Relaxed structures from a DFT study of these cases:
- Ti in place of one Al atom in the top plane of the Al/Ni-terminated NiAl(110) surface
- Ti in place of one Al atom 2.1 Å below the Al/Ni-terminated NiAl(110) surface
- Ti in place of one Al atom 4.2 Å below the Al/Ni-terminated NiAl(110) surface

They can include metastable forms, forms that only their symmetry keeps from distorting, and reference structures, such as a clean host or a free molecule. Many lattices were held, and may come from another functional. Learned potentials proposed many of the starting structures, and made any amorphous part.

A slab (35 Al, 36 Ni and 1 Ti atoms), relaxed in rev-vdW-DF2 with the first 24 atoms held:
72
Lattice="8.6358 0 0 -2.8786 8.1419 0 0 0 23.7" pbc="T T F"
Ni 0 0 5.5
Al 6.237 0.678 5.5
Ni 3.838 1.357 5.5
Al 1.439 2.035 5.5
Ni -0.96 2.714 5.5
Al 5.277 3.392 5.5
Ni 2.879 4.071 5.5
Al 0.48 4.75 5.5
Ni -1.919 5.428 5.5
Al 4.318 6.106 5.5
Ni 1.919 6.785 5.5
Al -0.48 7.463 5.5
Al 4.318 0 7.535
Ni 1.919 0.678 7.535
Al -0.48 1.357 7.535
Ni 5.757 2.035 7.535
Al 3.358 2.714 7.535
Ni 0.959 3.392 7.535
Al -1.439 4.071 7.535
Ni 4.798 4.75 7.535
Al 2.399 5.428 7.535
Ni 0 6.106 7.535
Al -2.399 6.785 7.535
Ni 3.838 7.463 7.535
Ni 0.004 0.002 9.558
Al 6.234 0.675 9.567
Ni 3.838 1.357 9.575
Al 1.442 2.039 9.567
Ni 7.672 2.712 9.558
Al 5.275 3.392 9.568
Ni 2.882 4.078 9.568
Al 0.479 4.747 9.566
Ni -1.919 5.428 9.558
Al 4.318 6.109 9.566
Ni 1.915 6.778 9.568
Al -0.477 7.464 9.568
Ni 1.92 0.685 11.603
Al -0.48 1.357 11.593
Ni 5.756 2.029 11.603
Al 3.357 2.722 11.607
Ni 0.951 3.395 11.604
Al 7.193 4.069 11.596
Ni 4.795 4.76 11.598
Al 2.399 5.428 11.617
Ni 0.003 6.096 11.598
Al -2.395 6.787 11.596
Ni 3.846 7.461 11.604
Al 1.441 8.134 11.607
Ni 0.009 0.016 13.62
Al 6.228 0.672 13.631
Ni 3.838 1.357 13.626
Al 1.448 2.042 13.631
Ni 7.668 2.698 13.62
Al 5.273 3.394 13.625
Ni -1.919 5.428 13.605
Al -0.475 7.462 13.624
Ni 2.866 4.103 13.685
Al 0.471 4.745 13.651
Al 4.326 6.111 13.651
Ni 1.931 6.753 13.685
Ni 1.905 0.661 15.557
Ni 5.772 2.053 15.557
Ni 0.968 3.368 15.567
Ni 4.814 4.722 15.566
Ni -0.016 6.134 15.566
Ni 3.829 7.487 15.567
Al 4.318 0.017 15.776
Al -0.48 1.357 15.778
Al 3.358 2.698 15.776
Al -1.405 4.082 15.771
Ti 2.399 5.428 15.797
Al 6.203 6.774 15.772

A slab (35 Al, 36 Ni and 1 Ti atoms), relaxed in rev-vdW-DF2 with the first 24 atoms held:
72
Lattice="8.6358 0 0 -2.8786 8.1419 0 0 0 23.7" pbc="T T F"
Ni 0 0 5.5
Al 6.237 0.678 5.5
Ni 3.838 1.357 5.5
Al 1.439 2.035 5.5
Ni -0.96 2.714 5.5
Al 5.277 3.392 5.5
Ni 2.879 4.071 5.5
Al 0.48 4.75 5.5
Ni -1.919 5.428 5.5
Al 4.318 6.106 5.5
Ni 1.919 6.785 5.5
Al -0.48 7.463 5.5
Al 4.318 0 7.535
Ni 1.919 0.678 7.535
Al -0.48 1.357 7.535
Ni 5.757 2.035 7.535
Al 3.358 2.714 7.535
Ni 0.959 3.392 7.535
Al -1.439 4.071 7.535
Ni 4.798 4.75 7.535
Al 2.399 5.428 7.535
Ni 0 6.106 7.535
Al -2.399 6.785 7.535
Ni 3.838 7.463 7.535
Ni 0.001 0 9.565
Al 6.236 0.677 9.568
Ni 3.836 1.354 9.56
Al 1.441 2.037 9.567
Ni -0.959 2.711 9.561
Al 5.277 3.392 9.579
Ni 2.878 4.073 9.561
Al 0.478 4.748 9.567
Ni -1.917 5.431 9.56
Al 4.318 6.108 9.568
Ni 1.918 6.785 9.565
Al -0.48 7.463 9.565
Al 4.319 0.004 11.604
Ni 1.909 0.673 11.6
Al 8.151 1.358 11.603
Ni 5.757 2.029 11.622
Al 3.361 2.714 11.604
Ni 0.96 3.392 11.594
Al 7.194 4.071 11.604
Ni 4.798 4.755 11.622
Al 2.403 5.426 11.603
Ni 0.009 6.112 11.599
Al 6.235 6.781 11.604
Ni 3.838 7.463 11.608
Ni 0.009 0.003 13.625
Ni 3.838 1.349 13.63
Al 1.449 2.033 13.64
Ni -0.951 2.71 13.631
Ni 2.869 4.075 13.631
Al 0.469 4.751 13.64
Ni -1.92 5.436 13.629
Ni 1.909 6.781 13.625
Al -0.48 7.463 13.642
Al 6.242 0.666 13.66
Ti 5.277 3.392 13.719
Al 4.312 6.119 13.661
Ni 1.916 0.674 15.574
Ni 5.764 2.027 15.623
Ni 0.959 3.393 15.569
Ni 4.79 4.757 15.622
Ni 0.002 6.111 15.574
Ni 3.837 7.464 15.598
Al -0.472 1.353 15.775
Al 3.338 2.702 15.774
Al -1.421 4.084 15.774
Al 2.39 5.433 15.775
Al -2.4 6.787 15.771
Al 1.439 8.141 15.772

A slab (35 Al, 36 Ni and 1 Ti atoms), relaxed in rev-vdW-DF2 with the first 24 atoms held:
72
Lattice="8.6358 0 0 -2.8786 8.1419 0 0 0 23.7" pbc="T T F"
Ni 0 0 5.5
Al 6.237 0.678 5.5
Ni 3.838 1.357 5.5
Al 1.439 2.035 5.5
Ni -0.96 2.714 5.5
Al 5.277 3.392 5.5
Ni 2.879 4.071 5.5
Al 0.48 4.75 5.5
Ni -1.919 5.428 5.5
Al 4.318 6.106 5.5
Ni 1.919 6.785 5.5
Al -0.48 7.463 5.5
Al 4.318 0 7.535
Ni 1.919 0.678 7.535
Al -0.48 1.357 7.535
Ni 5.757 2.035 7.535
Al 3.358 2.714 7.535
Ni 0.959 3.392 7.535
Al -1.439 4.071 7.535
Ni 4.798 4.75 7.535
Al 2.399 5.428 7.535
Ni 0 6.106 7.535
Al -2.399 6.785 7.535
Ni 3.838 7.463 7.535
Al 6.23 0.68 9.576
Ni 3.828 1.364 9.571
Al 1.432 2.034 9.57
Ni -0.96 2.714 9.56
Al 5.284 3.393 9.57
Ni 2.887 4.063 9.571
Al 0.485 4.747 9.576
Ni -1.912 5.437 9.563
Al 4.313 6.102 9.577
Ni 1.918 6.785 9.562
Al -0.476 7.468 9.577
Ni 5.749 8.132 9.563
Ni 1.906 0.679 11.624
Al -0.476 1.355 11.609
Ni 5.763 2.044 11.626
Ti 3.357 2.713 11.64
Ni 0.951 3.383 11.626
Al 7.191 4.072 11.609
Ni 4.809 4.748 11.624
Al 2.393 5.438 11.611
Ni -0.013 6.102 11.616
Al 6.236 6.784 11.61
Ni 3.849 7.467 11.616
Al 1.442 8.13 11.611
Ni 7.675 2.713 13.636
Ni -1.916 5.436 13.638
Ni 1.918 6.784 13.645
Ni 5.751 8.132 13.638
Al 6.235 0.677 13.657
Ni 3.839 1.352 13.656
Al 1.43 2.031 13.68
Al 5.284 3.395 13.679
Ni 2.875 4.074 13.657
Al 0.479 4.748 13.658
Al 4.312 6.104 13.656
Al -0.477 7.464 13.656
Ni 1.919 0.664 15.598
Ni 5.759 2.024 15.599
Ni 0.953 3.402 15.599
Ni 4.794 4.761 15.598
Ni -0.006 6.105 15.586
Ni 3.841 7.462 15.586
Al -0.48 1.359 15.783
Al 3.356 2.713 15.788
Al 7.193 4.067 15.783
Al 2.392 5.442 15.811
Al 6.235 6.784 15.791
Al 1.443 8.126 15.81
